Relaxed structures: Pm-3m SrTiO3(110) on P-3m1 Cs2PtC2(10-10)

4 cells of SrTiO3(110) on 3 of Cs2PtC2(10-10), with [1-10] along [1-210]; the film is strained by +2.2% and −0.1% in the plane and −0.5% along its normal. The learned potential PET-MAD placed the film on the substrate, for up to three pairs of terminations. DFT then relaxed up to 6 Å on each side of the interface, with the rest of the substrate held and the rest of the film rigid, and the same atoms of each slab alone.

The interface (30 C, 30 Cs, 84 O, 15 Pt, 28 Sr and 28 Ti atoms), relaxed in r2SCAN+rVV10:
215
Lattice="0 5.6382 0 -15.5961 0 0 0 0 57.6" pbc="T T F"
Cs -11.988 2.84 6.774
Cs -6.789 2.84 6.774
Cs -1.591 2.84 6.774
Pt -15.306 0.009 8.336
C -13.341 0.009 8.347
Pt -10.108 0.009 8.336
C -8.142 0.009 8.347
Pt -4.909 0.009 8.336
C -2.943 0.009 8.347
C -12.074 0.014 8.367
C -6.875 0.014 8.367
C -1.677 0.014 8.367
Cs -14.164 2.823 10.02
Cs -8.965 2.823 10.02
Cs -3.767 2.823 10.02
Cs -11.837 0 11.589
Cs -6.638 0 11.589
Cs -1.439 0 11.589
C -13.631 2.819 13.217
C -12.362 2.819 13.217
Pt -10.397 2.819 13.217
C -8.433 2.819 13.217
C -7.164 2.819 13.217
Pt -5.199 2.819 13.217
C -3.234 2.819 13.217
C -1.965 2.819 13.217
Pt 0 2.819 13.217
Cs -14.157 0 14.844
Cs -8.958 0 14.844
Cs -3.76 0 14.844
Cs -11.837 2.819 16.472
Cs -6.638 2.819 16.472
Cs -1.439 2.819 16.472
C -13.631 0 18.1
C -12.362 0 18.1
Pt -10.397 0 18.1
C -8.433 0 18.1
C -7.164 0 18.1
Pt -5.199 0 18.1
C -3.234 0 18.1
C -1.965 0 18.1
Pt 0 0 18.1
Cs -14.157 2.819 19.727
Cs -8.958 2.819 19.727
Cs -3.76 2.819 19.727
Cs -11.837 0 21.355
Cs -6.638 0 21.355
Cs -1.439 0 21.355
C -13.631 2.819 22.982
C -12.362 2.819 22.982
Pt -10.397 2.819 22.982
C -8.433 2.819 22.982
C -7.164 2.819 22.982
Pt -5.199 2.819 22.982
C -3.234 2.819 22.982
C -1.965 2.819 22.982
Pt 0 2.819 22.982
Cs -3.789 0.001 24.617
Cs -14.16 5.638 24.621
Cs -8.941 5.637 24.629
Cs -1.387 2.824 26.234
Cs -11.886 2.816 26.257
Cs -6.715 2.823 26.349
C -3.275 0.012 27.834
C -13.674 0.011 27.894
C -12.403 0.003 27.9
C -8.473 0.001 27.904
C -7.203 0.005 27.929
Pt -5.239 0.01 27.873
C -2.004 0.01 27.86
Pt -0.04 0.012 27.88
Pt -10.442 5.636 27.877
Cs -3.497 2.852 29.478
Cs -9.392 2.836 29.686
Cs -14.005 2.858 29.73
O -11.896 3.513 32.093
O -0.19 3.529 32.142
O -8.013 3.54 32.192
O -4.097 3.543 32.216
O -13.844 1.722 33.066
O -9.956 1.722 33.086
O -2.146 1.745 33.141
O -6.054 1.769 33.195
Ti -11.897 2.163 33.233
Sr -6.056 4.802 33.249
Ti -8.001 2.159 33.294
Ti -4.101 2.157 33.317
Ti -0.203 2.162 33.257
Sr -13.842 4.803 33.319
Sr -9.964 4.802 33.314
Sr -2.135 4.801 33.29
O -8.012 0.298 34.433
O -4.098 0.289 34.424
O -0.185 0.315 34.444
O -11.906 0.332 34.454
O -11.902 3.178 34.726
O -8.039 3.142 34.797
O -4.081 3.133 34.818
O -0.182 3.16 34.758
O -13.846 4.746 35.981
O -6.053 4.746 35.963
O -9.957 4.758 35.983
O -2.145 4.758 35.973
Ti -11.9 4.858 36.002
Ti -8 4.854 35.998
Ti -4.103 4.854 35.997
Ti -0.202 4.855 36
Sr -13.842 2.01 36.06
Sr -9.968 2.008 36.069
Sr -6.059 2.015 36.069
Sr -2.134 2.01 36.071
O -11.904 0.603 37.296
O -8 0.618 37.28
O -4.104 0.623 37.275
O -0.196 0.61 37.288
O -11.899 3.407 37.389
O -8 3.432 37.415
O -4.101 3.441 37.422
O -0.204 3.419 37.401
O -13.849 2.008 38.747
Ti -11.899 2.008 38.747
O -9.95 2.008 38.747
Ti -8.001 2.008 38.747
O -6.051 2.008 38.747
Ti -4.101 2.008 38.747
O -2.152 2.008 38.747
Ti -0.203 2.008 38.747
Sr -13.849 4.827 38.747
Sr -9.95 4.827 38.747
Sr -6.051 4.827 38.747
Sr -2.152 4.827 38.747
O -11.899 0.598 40.12
O -8.001 0.598 40.12
O -4.101 0.598 40.12
O -0.203 0.598 40.12
O -11.899 3.417 40.12
O -8.001 3.417 40.12
O -4.101 3.417 40.12
O -0.203 3.417 40.12
Sr -13.849 2.008 41.492
Sr -9.95 2.008 41.492
Sr -6.051 2.008 41.492
Sr -2.152 2.008 41.492
O -13.849 4.827 41.492
Ti -11.899 4.827 41.492
O -9.95 4.827 41.492
Ti -8.001 4.827 41.492
O -6.051 4.827 41.492
Ti -4.101 4.827 41.492
O -2.152 4.827 41.492
Ti -0.203 4.827 41.492
O -11.899 0.598 42.865
O -8.001 0.598 42.865
O -4.101 0.598 42.865
O -0.203 0.598 42.865
O -11.899 3.417 42.865
O -8.001 3.417 42.865
O -4.101 3.417 42.865
O -0.203 3.417 42.865
O -13.849 2.008 44.238
Ti -11.899 2.008 44.238
O -9.95 2.008 44.238
Ti -8.001 2.008 44.238
O -6.051 2.008 44.238
Ti -4.101 2.008 44.238
O -2.152 2.008 44.238
Ti -0.203 2.008 44.238
Sr -13.849 4.827 44.238
Sr -9.95 4.827 44.238
Sr -6.051 4.827 44.238
Sr -2.152 4.827 44.238
O -11.899 0.598 45.61
O -8.001 0.598 45.61
O -4.101 0.598 45.61
O -0.203 0.598 45.61
O -11.899 3.417 45.61
O -8.001 3.417 45.61
O -4.101 3.417 45.61
O -0.203 3.417 45.61
Sr -13.848 2.06 46.956
Sr -9.949 2.06 46.956
Sr -6.05 2.06 46.956
Sr -2.151 2.06 46.956
O -13.849 4.804 46.986
O -9.95 4.804 46.986
O -6.051 4.804 46.986
O -2.152 4.804 46.986
Ti -11.899 4.905 46.991
Ti -7.999 4.905 46.991
Ti -4.1 4.905 46.991
Ti -0.201 4.905 46.991
O -11.9 3.246 48.218
O -8.001 3.246 48.218
O -4.102 3.246 48.218
O -0.203 3.246 48.218
O -11.899 0.409 48.472
O -8 0.409 48.472
O -4.101 0.409 48.472
O -0.202 0.409 48.472
Sr -13.848 4.939 49.708
Sr -9.949 4.939 49.708
Sr -6.05 4.939 49.708
Sr -2.151 4.939 49.708
Ti -11.899 2.324 49.77
Ti -8 2.324 49.77
Ti -4.101 2.324 49.77
Ti -0.202 2.324 49.77
O -13.847 1.855 49.88
O -9.948 1.855 49.88
O -6.049 1.855 49.88
O -2.15 1.855 49.88
O -11.897 3.732 50.788
O -7.998 3.732 50.788
O -4.099 3.732 50.788
O -0.2 3.732 50.788

The strained slab of Pm-3m SrTiO3(110) alone (84 O, 28 Sr and 28 Ti atoms), relaxed in r2SCAN+rVV10:
140
Lattice="0 5.6382 0 -15.5961 0 0 0 0 32" pbc="T T F"
O -11.903 3.672 6.722
O -8.004 3.672 6.722
O -4.105 3.672 6.722
O -0.206 3.672 6.722
O -13.853 1.824 7.649
O -6.055 1.824 7.65
O -9.954 1.825 7.651
O -2.156 1.825 7.651
Ti -11.904 2.271 7.751
Ti -8.004 2.271 7.751
Ti -4.106 2.271 7.751
Ti -0.206 2.271 7.75
Sr -13.853 4.892 7.766
Sr -9.954 4.892 7.766
Sr -6.055 4.892 7.766
Sr -2.156 4.892 7.766
O -11.903 0.359 8.985
O -8.004 0.359 8.985
O -4.105 0.359 8.985
O -0.206 0.359 8.985
O -11.905 3.2 9.303
O -8.003 3.2 9.303
O -4.107 3.2 9.303
O -0.205 3.2 9.303
Sr -13.854 2.038 10.541
Sr -9.955 2.039 10.54
Sr -6.056 2.038 10.541
Sr -2.156 2.039 10.541
O -13.853 4.773 10.498
O -9.954 4.772 10.496
O -6.055 4.773 10.498
O -2.156 4.771 10.496
Ti -11.905 4.886 10.489
Ti -8.006 4.886 10.489
Ti -4.107 4.886 10.489
Ti -0.208 4.886 10.489
O -11.903 0.621 11.814
O -8.005 0.621 11.814
O -4.105 0.621 11.814
O -0.207 0.621 11.815
O -11.903 3.429 11.93
O -8.004 3.429 11.93
O -4.105 3.429 11.93
O -0.206 3.429 11.93
O -13.853 2.025 13.246
Ti -11.904 2.025 13.246
O -9.954 2.025 13.246
Ti -8.005 2.025 13.246
O -6.055 2.025 13.246
Ti -4.106 2.025 13.246
O -2.156 2.025 13.246
Ti -0.207 2.025 13.246
Sr -13.853 4.844 13.246
Sr -9.954 4.844 13.246
Sr -6.055 4.844 13.246
Sr -2.156 4.844 13.246
O -11.904 0.616 14.619
O -8.005 0.616 14.619
O -4.106 0.616 14.619
O -0.207 0.616 14.619
O -11.904 3.435 14.619
O -8.005 3.435 14.619
O -4.106 3.435 14.619
O -0.207 3.435 14.619
Sr -13.853 2.025 15.992
Sr -9.954 2.025 15.992
Sr -6.055 2.025 15.992
Sr -2.156 2.025 15.992
O -13.853 4.844 15.992
Ti -11.904 4.844 15.992
O -9.954 4.844 15.992
Ti -8.005 4.844 15.992
O -6.055 4.844 15.992
Ti -4.106 4.844 15.992
O -2.156 4.844 15.992
Ti -0.207 4.844 15.992
O -11.904 0.616 17.364
O -8.005 0.616 17.364
O -4.106 0.616 17.364
O -0.207 0.616 17.364
O -11.904 3.435 17.364
O -8.005 3.435 17.364
O -4.106 3.435 17.364
O -0.207 3.435 17.364
O -13.853 2.025 18.737
Ti -11.904 2.025 18.737
O -9.954 2.025 18.737
Ti -8.005 2.025 18.737
O -6.055 2.025 18.737
Ti -4.106 2.025 18.737
O -2.156 2.025 18.737
Ti -0.207 2.025 18.737
Sr -13.853 4.844 18.737
Sr -9.954 4.844 18.737
Sr -6.055 4.844 18.737
Sr -2.156 4.844 18.737
O -11.904 0.616 20.11
O -8.005 0.616 20.11
O -4.106 0.616 20.11
O -0.207 0.616 20.11
O -11.904 3.435 20.11
O -8.005 3.435 20.11
O -4.106 3.435 20.11
O -0.207 3.435 20.11
Sr -13.852 2.077 21.456
Sr -9.954 2.077 21.456
Sr -6.054 2.077 21.456
Sr -2.155 2.077 21.456
O -13.853 4.822 21.485
O -9.954 4.822 21.485
O -6.055 4.822 21.485
O -2.156 4.822 21.485
Ti -11.903 4.923 21.491
Ti -8.004 4.923 21.491
Ti -4.105 4.923 21.491
Ti -0.206 4.923 21.491
O -11.904 3.263 22.717
O -8.005 3.263 22.717
O -4.106 3.263 22.717
O -0.207 3.263 22.717
O -11.903 0.426 22.971
O -8.004 0.426 22.971
O -4.105 0.426 22.971
O -0.206 0.426 22.971
Sr -13.852 4.957 24.207
Sr -9.953 4.957 24.207
Sr -6.054 4.957 24.207
Sr -2.155 4.957 24.207
Ti -11.903 2.342 24.269
Ti -8.004 2.342 24.269
Ti -4.105 2.342 24.269
Ti -0.206 2.342 24.269
O -13.851 1.873 24.379
O -9.952 1.873 24.379
O -6.053 1.873 24.379
O -2.154 1.873 24.379
O -11.901 3.749 25.288
O -8.002 3.749 25.288
O -4.103 3.749 25.288
O -0.204 3.749 25.288
